Relaxed structures from a DFT study of an O vacancy near the interface of nitrided SiO2 on the polar faces of 4H-SiC

They can include metastable forms and reference structures, such as a clean host or a free molecule. Learned potentials proposed many of the starting structures, and made any amorphous part.

A periodic cell (C166H6N26O123Si244), relaxed in HSE06:
565
Lattice="10.6704 11.089 0 -11.524 11.089 0 -0.4669 -0.38 26.8402" pbc="T T T"
C -3.529 11.79 0.556
C 7.56 11.793 0.55
C -5.264 17.577 0.555
C 3.266 7.286 0.713
C 0.206 7.946 0.709
C -9.496 13.142 0.74
C 1.609 13.146 0.729
C 2.874 18.38 0.706
C -0.195 19.029 0.695
C -0.965 2.94 0.807
C -4.754 6.518 0.772
C -1.386 14.031 0.8
C 1.205 5.054 0.887
N -2.722 8.785 0.914
N 8.358 8.777 0.863
N -5.689 9.564 0.895
N 5.403 9.551 0.883
N -0.551 10.967 0.918
N 10.54 10.964 0.907
N -6.521 12.461 0.949
N 4.581 12.459 0.945
C 0.788 16.143 0.874
N -1.851 5.822 1.03
N -8.647 10.245 0.965
N 2.448 10.241 0.965
N -4.431 14.691 0.962
N 6.669 14.695 0.988
N -7.354 15.357 1.009
N 3.769 15.37 0.996
N -2.287 16.901 0.985
Si 5.019 7.827 1.266
Si -6.065 7.854 1.314
Si -1.051 9.286 1.32
Si -3.991 10.006 1.275
Si 7.098 10.004 1.254
Si -1.789 12.223 1.319
Si 9.303 12.221 1.316
Si -3.534 18.137 1.286
Si -1.485 20.364 1.284
Si 0.762 3.327 1.445
Si -2.321 4.134 1.446
Si 2.931 5.508 1.448
Si -3.049 7.076 1.428
Si 1.985 8.547 1.364
Si 4.139 10.748 1.381
Si -6.959 10.754 1.386
Si -9.951 11.406 1.375
Si 1.152 11.409 1.377
Si -4.844 12.986 1.359
Si 6.255 12.989 1.364
Si -7.772 13.667 1.393
Si 3.337 13.673 1.383
Si 0.343 14.417 1.438
Si -2.748 15.215 1.431
Si -5.695 15.872 1.382
Si 2.521 16.605 1.438
Si 1.573 19.636 1.357
Si -0.166 6.248 1.488
Si 5.417 15.865 1.453
Si -0.595 17.333 1.468
C -6.103 7.773 3.221
C 4.982 7.769 3.186
C -0.974 9.239 3.228
C -3.97 10.03 3.201
C 7.126 10.026 3.181
C -1.84 12.223 3.222
C 9.255 12.22 3.219
C -4.815 12.945 3.247
C -3.578 18.133 3.204
C 1.567 19.581 3.246
C -1.406 20.318 3.198
C 0.742 3.329 3.309
C -2.268 4.085 3.312
C 2.874 5.561 3.31
C -0.124 6.286 3.337
C -3.119 7.057 3.299
C 1.985 8.497 3.252
C -6.958 10.73 3.268
C 4.14 10.73 3.262
C -9.952 11.461 3.262
C 1.15 11.466 3.264
C 6.282 12.943 3.253
C -7.817 13.673 3.279
C 3.286 13.678 3.274
C 0.318 14.42 3.302
C -2.697 15.173 3.295
C -5.673 15.925 3.265
C 5.428 15.917 3.317
C 2.452 16.652 3.305
C -0.557 17.37 3.315
Si 6.689 8.289 3.836
Si 8.834 10.481 3.84
Si 0.296 1.6 3.893
Si 2.449 3.825 3.925
Si -0.553 4.558 3.935
Si -3.542 5.327 3.934
Si 4.58 6.062 3.897
Si 1.586 6.785 3.923
Si -1.41 7.538 3.921
Si -4.399 8.299 3.877
Si -7.389 9.003 3.881
Si 3.706 9.002 3.867
Si 0.718 9.739 3.889
Si -2.261 10.488 3.857
Si -5.251 11.23 3.889
Si 5.849 11.226 3.881
Si -8.242 11.952 3.905
Si 2.859 11.956 3.902
Si -0.128 12.692 3.894
Si -3.119 13.441 3.892
Si 7.979 13.439 3.896
Si -6.1 14.184 3.889
Si 4.999 14.177 3.908
Si 2.025 14.917 3.921
Si -0.983 15.645 3.921
Si -3.979 16.419 3.896
Si 4.154 17.151 3.917
Si 1.156 17.872 3.912
Si -1.862 18.617 3.869
Si 0.287 20.819 3.875
C 8.832 10.477 5.747
C 0.297 1.604 5.783
C 2.444 3.832 5.805
C -0.552 4.567 5.811
C -3.543 5.324 5.812
C 4.578 6.06 5.786
C 1.584 6.789 5.809
C -1.412 7.537 5.804
C -4.405 8.283 5.782
C 6.691 8.278 5.752
C -7.39 9.002 5.784
C 3.709 9.001 5.774
C 0.723 9.736 5.783
C -2.265 10.48 5.761
C -5.252 11.227 5.788
C 5.847 11.224 5.781
C -8.238 11.958 5.796
C 2.861 11.961 5.793
C -0.13 12.695 5.783
C -3.115 13.439 5.783
C 7.983 13.438 5.787
C -6.094 14.186 5.781
C 5.003 14.181 5.795
C 2.018 14.922 5.802
C -0.981 15.655 5.799
C -3.973 16.413 5.783
C 4.149 17.151 5.802
C 1.153 17.877 5.8
C -1.852 18.621 5.767
C 0.293 20.82 5.772
Si 0.733 3.332 6.412
Si -2.267 4.082 6.41
Si 2.875 5.561 6.414
Si -0.131 6.303 6.416
Si -3.121 7.05 6.425
Si -6.106 7.783 6.425
Si 4.993 7.781 6.408
Si 2.006 8.512 6.425
Si -0.983 9.258 6.417
Si -3.972 9.999 6.412
Si 7.125 9.993 6.395
Si -6.959 10.727 6.418
Si 4.139 10.726 6.411
Si -9.948 11.454 6.399
Si 1.152 11.458 6.402
Si -1.838 12.199 6.395
Si 9.259 12.194 6.391
Si 6.278 12.946 6.415
Si -4.821 12.95 6.413
Si -7.797 13.688 6.409
Si 3.299 13.688 6.413
Si 0.305 14.423 6.408
Si -2.698 15.174 6.397
Si -5.674 15.913 6.412
Si 5.422 15.911 6.426
Si 2.444 16.651 6.417
Si -0.566 17.392 6.398
Si -3.554 18.136 6.403
Si 1.575 19.599 6.422
Si -1.415 20.34 6.398
C -1.41 1.101 8.269
C 0.735 3.335 8.292
C -2.273 4.088 8.28
C -5.252 4.821 8.313
C 2.878 5.561 8.293
C -0.135 6.308 8.291
C -3.119 7.045 8.317
C -6.107 7.777 8.315
C 4.991 7.776 8.302
C -9.095 8.51 8.321
C 2.004 8.511 8.322
C -0.981 9.261 8.31
C -3.973 9.995 8.305
C 7.124 9.991 8.291
C -6.96 10.726 8.314
C 4.137 10.726 8.307
C -9.942 11.45 8.278
C 1.155 11.454 8.281
C -1.838 12.193 8.274
C 6.277 12.95 8.304
C -4.821 12.952 8.305
C -7.791 13.691 8.289
C 3.304 13.693 8.29
C 0.306 14.427 8.289
C -2.702 15.179 8.272
C -5.678 15.91 8.303
C 2.448 16.652 8.295
C -0.566 17.399 8.277
C -3.547 18.132 8.3
C -1.409 20.345 8.295
Si -1.006 2.835 8.861
Si -3.969 3.592 8.934
Si 1.164 5.096 8.888
Si -1.831 5.804 8.933
Si -4.827 6.546 8.947
Si -2.688 8.773 8.942
Si -5.68 9.495 8.95
Si 5.418 9.493 8.938
Si -11.643 10.98 8.928
Si -0.546 10.985 8.935
Si -3.541 11.719 8.934
Si 7.557 11.715 8.926
Si -6.529 12.454 8.94
Si 4.568 12.454 8.935
Si -9.489 13.164 8.884
Si 1.606 13.168 8.885
Si -1.436 13.928 8.861
Si -4.396 14.682 8.931
Si -7.381 15.415 8.945
Si 3.714 15.416 8.949
Si 0.732 16.187 8.884
Si -2.26 16.894 8.924
Si -5.254 17.634 8.936
Si -0.139 19.109 8.945
Si -3.115 19.859 8.928
Si -7.812 7.279 8.957
Si 3.287 7.278 8.953
Si 0.29 8.022 8.952
Si -8.67 10.233 8.955
Si 2.428 10.235 8.952
C -1.013 2.834 10.709
C 1.166 5.109 10.749
C -9.478 13.154 10.745
C 1.617 13.157 10.744
C -1.442 13.926 10.71
C 0.736 16.2 10.746
C -3.961 3.598 10.827
C -1.826 5.802 10.833
C -4.823 6.546 10.842
C -2.685 8.782 10.836
C 5.411 9.483 10.839
C -11.634 10.99 10.833
C -0.538 10.994 10.839
C -3.539 11.724 10.831
C 7.559 11.722 10.822
C -6.533 12.454 10.835
C 4.563 12.455 10.829
C -4.388 14.687 10.827
C -2.255 16.89 10.827
C -5.251 17.633 10.833
C -3.112 19.868 10.823
C -7.82 7.27 10.864
C 3.279 7.269 10.859
C 0.277 8.018 10.86
C -5.686 9.484 10.85
C -8.676 10.227 10.867
C 2.421 10.229 10.863
C -7.378 15.416 10.855
C 3.718 15.419 10.857
C -0.15 19.106 10.854
Si 0.732 3.334 11.137
Si 0.303 14.425 11.138
Si -1.39 1.143 11.426
Si -2.232 4.063 11.431
Si -3.107 7.049 11.437
Si 7.117 10 11.444
Si -1.818 12.235 11.434
Si -4.827 12.964 11.442
Si 6.271 12.962 11.433
Si -2.661 15.154 11.434
Si -3.536 18.137 11.428
Si -5.232 4.823 11.479
Si 2.845 5.541 11.491
Si -0.121 6.277 11.488
Si -6.114 7.752 11.496
Si 4.984 7.75 11.488
Si -9.117 8.494 11.487
Si 1.983 8.495 11.484
Si -0.981 9.283 11.476
Si -3.981 10.002 11.456
Si -6.96 10.727 11.467
Si 4.138 10.726 11.456
Si -9.935 11.483 11.501
Si 1.161 11.485 11.5
Si -7.821 13.689 11.463
Si 3.276 13.69 11.458
Si -5.661 15.911 11.477
Si 2.414 16.631 11.492
Si -0.551 17.366 11.486
Si -1.409 20.369 11.468
C 0.734 3.329 12.861
C 0.305 14.42 12.861
C -1.371 1.172 13.323
C -2.194 4.05 13.346
C -3.097 7.062 13.302
C -3.992 10.014 13.343
C 7.107 10.012 13.329
C 4.136 10.713 13.345
C -1.799 12.263 13.332
C -4.844 12.977 13.313
C 6.255 12.975 13.302
C -3.528 18.15 13.292
C -5.189 4.834 13.394
C 2.825 5.502 13.432
C -0.128 6.252 13.441
C -6.132 7.723 13.419
C 4.967 7.721 13.409
C -9.136 8.484 13.374
C 1.967 8.484 13.369
C -0.987 9.316 13.386
C -6.965 10.714 13.36
C -7.838 13.703 13.375
C 3.26 13.704 13.366
C -2.624 15.141 13.354
C -5.62 15.922 13.393
C 2.395 16.593 13.433
C -0.56 17.343 13.443
C -1.416 20.402 13.377
C -9.934 11.508 13.493
C 1.164 11.508 13.488
Si 0.355 1.841 13.884
Si -2.691 2.358 13.912
Si 2.208 3.736 13.881
Si -0.375 4.382 13.887
Si -3.425 5.333 13.922
Si -7.421 8.983 13.934
Si 3.683 8.983 13.921
Si -2.298 10.558 13.944
Si 8.8 10.556 13.93
Si 5.827 11.253 13.937
Si -0.071 12.931 13.885
Si -3.12 13.449 13.924
Si 1.781 14.825 13.879
Si -0.803 15.472 13.892
Si -3.862 16.425 13.918
Si -1.417 7.585 13.957
Si -4.399 8.267 13.969
Si 6.697 8.267 13.959
Si -5.274 11.256 13.954
Si -8.191 11.982 14.016
Si 2.908 11.98 13.999
Si -6.106 14.221 13.998
Si 4.994 14.219 13.985
Si -1.853 18.676 13.954
Si -6.545 5.962 14.058
Si 4.554 5.963 14.062
Si 1.566 6.732 14.086
Si -10.386 9.745 14.064
Si 0.719 9.745 14.065
Si 1.133 17.821 14.091
C 0.728 3.299 15.174
C 0.305 14.388 15.175
H -4.382 8.261 15.449
H 6.71 8.266 15.439
O -3.105 5.451 15.532
O 3.491 8.943 15.544
O -3.577 16.558 15.532
O -2.705 2.191 15.55
O -7.628 8.94 15.556
O -2.553 10.744 15.577
O 8.552 10.739 15.565
O -7.881 12.073 15.642
O 3.218 12.063 15.621
O -3.135 13.283 15.563
O 4.569 5.683 15.707
N -1.572 7.776 15.672
N -5.23 11.516 15.698
N 5.876 11.506 15.68
N 4.95 14.196 15.747
O 4.133 16.766 15.699
N -2.035 18.878 15.668
N 0.745 9.429 15.809
N -6.153 14.207 15.763
N 0.293 20.521 15.81
N 1.64 6.798 15.866
N 1.19 17.889 15.876
Si -3.605 11.85 16.192
Si 7.499 11.846 16.175
H 0.708 3.271 16.261
Si -8.986 8.445 16.291
Si 2.138 8.441 16.281
Si -6.469 12.574 16.313
Si 4.632 12.56 16.285
H 0.288 14.36 16.262
Si -2.079 6.318 16.433
Si -2.54 17.416 16.427
O -0.709 5.447 16.722
Si -0.601 8.776 16.7
Si 4.6 15.586 16.734
O -1.169 16.539 16.677
Si -1.064 19.882 16.697
Si -6.493 15.598 16.754
Si 0.635 6.265 17.2
Si 0.157 17.361 17.192
O -4.95 5.164 17.71
O -2.851 6.767 17.748
O 0.044 7.689 17.731
O -5.372 16.264 17.735
O -0.429 18.786 17.725
O 2.588 8.439 17.81
O -8.549 8.454 17.823
O -1.287 9.709 17.829
O -3.607 11.953 17.772
O 7.511 11.954 17.753
O 3.509 15.026 17.84
O -3.267 17.834 17.777
O -1.745 20.812 17.836
O -6.603 12.643 17.937
O 4.481 12.612 17.901
O -7.573 15.044 17.877
Si -4.18 6.32 18.533
O 1.204 5.669 18.625
O 0.641 16.76 18.643
Si -4.618 17.435 18.553
O -5.098 7.64 18.731
O 5.989 7.676 18.681
O 0.313 0.666 18.839
Si -7.502 13.707 18.806
Si 3.583 13.681 18.756
O -0.139 11.763 18.859
O -8.98 13.089 18.997
O 2.103 13.081 18.978
Si -1.064 10.477 19.228
Si -1.494 21.585 19.23
Si 2.479 8.863 19.346
O -5.057 10.318 19.316
O 6.059 10.337 19.301
Si -3.893 11.455 19.271
Si 7.214 11.477 19.254
Si -8.635 8.859 19.367
O -8.999 10.432 19.421
O 2.074 10.425 19.374
Si -9.778 11.842 19.595
Si 1.308 11.836 19.586
Si -5.551 8.819 19.745
Si 5.553 8.842 19.718
O -2.514 10.822 19.775
O 8.593 10.873 19.798
O -3.581 5.752 19.916
O -7.144 8.744 19.964
O 3.965 8.792 19.955
O -4.073 16.937 19.987
Si 0.757 6.358 20.068
O 1.461 7.84 20.097
O -4.1 12.799 20.142
O 6.987 12.825 20.109
Si 0.227 17.485 20.075
O 0.986 18.941 20.099
O -0.872 6.143 20.171
O 4.21 13.894 20.221
O -6.931 13.937 20.303
O -1.406 17.352 20.322
O -0.359 9.825 20.576
O -0.793 20.933 20.577
Si -2.233 5.467 20.768
O -2.573 14.968 20.842
O -2.125 3.839 20.908
Si -2.757 16.594 20.868
O 6.212 8.446 21.124
O -4.887 8.459 21.163
O -10.096 11.979 21.19
O 1.022 11.951 21.189
Si -3.166 2.666 21.34
Si -3.574 13.782 21.328
O 1.316 5.69 21.45
O 0.833 16.748 21.389
Si 4.729 13.699 21.734
Si -10.867 10.696 21.847
Si 0.237 10.676 21.847
Si -6.36 13.772 21.812
O -4.918 14.502 21.89
O 6.149 14.463 21.891
O 5.05 12.157 22.138
O -2.49 6.115 22.214
O 7.716 10.229 22.232
O -3.453 10.404 22.159
O -6.078 12.22 22.197
O -3.143 17.006 22.39
O -2.497 1.726 22.478
Si 6.586 9.123 22.519
Si -4.468 9.21 22.511
O -2.851 12.911 22.488
O -0.539 0.058 22.809
O -9.808 9.931 22.807
O 1.285 9.911 22.823
O -0.97 11.138 22.791
O 3.609 14.192 22.77
O -7.343 14.351 22.944
Si 8.563 11.341 23.024
Si -2.529 11.41 23.005
Si 0.938 16.863 22.989
Si 1.455 5.837 23.056
O 5.328 9.822 23.241
O -5.738 9.849 23.266
O -3.742 8.147 23.438
Si -3.318 6.605 23.488
O 2.525 6.979 23.481
O 7.089 7.97 23.477
Si 4.882 11.339 23.523
O 1.473 15.455 23.532
O 1.969 18.01 23.455
Si -6.216 11.356 23.557
O 2.034 4.474 23.669
O -4.635 5.691 23.703
O -0.453 17.192 23.727
Si -3.813 17.616 23.718
O 0.05 6.153 23.789
O 3.319 11.342 23.847
O -7.774 11.32 23.885
Si 2.813 14.746 24.048
Si 3.349 3.747 24.238
Si -9.034 10.371 24.167
Si 2.082 10.372 24.165
O -4.913 16.688 24.465
O -2.894 11.103 24.568
O 8.207 11.075 24.596
O -6.464 7.322 24.665
Si -5.759 5.87 24.837
O -2.373 6.565 24.772
Si -8.058 7.534 24.794
O -5.364 11.977 24.805
O 5.742 11.964 24.765
O 3.824 15.77 24.783
O -2.695 17.884 24.829
Si 3.097 7.555 24.873
O -8.502 9.062 24.927
O 2.679 9.099 24.94
O 4.691 7.303 25.021
Si -0.899 6.065 25.099
O -9.977 11.248 25.135
O 1.121 11.24 25.129
O -8.81 13.646 25.14
O 2.258 13.638 25.09
Si -1.299 17.177 25.099
O -0.002 2.197 25.23
O 4.314 4.689 25.152
O -0.437 13.302 25.223
O -2.783 2.358 25.342
O -3.218 13.456 25.351
O -1.577 15.6 25.442
O -1.093 4.485 25.463
Si 5.382 5.889 25.478
Si -3.898 11.962 25.523
Si 7.195 11.957 25.516
Si 1.467 1.675 25.704
Si 1.029 12.758 25.692
Si -1.331 2.924 25.829
Si -1.767 14.029 25.822
O 2.183 17.806 26.136
O -4.962 5.895 26.234
O 2.477 6.754 26.152
O -0.283 7.156 26.16
O -0.577 18.206 26.154
H 0.782 4.679 26.638
H 0.369 15.761 26.625
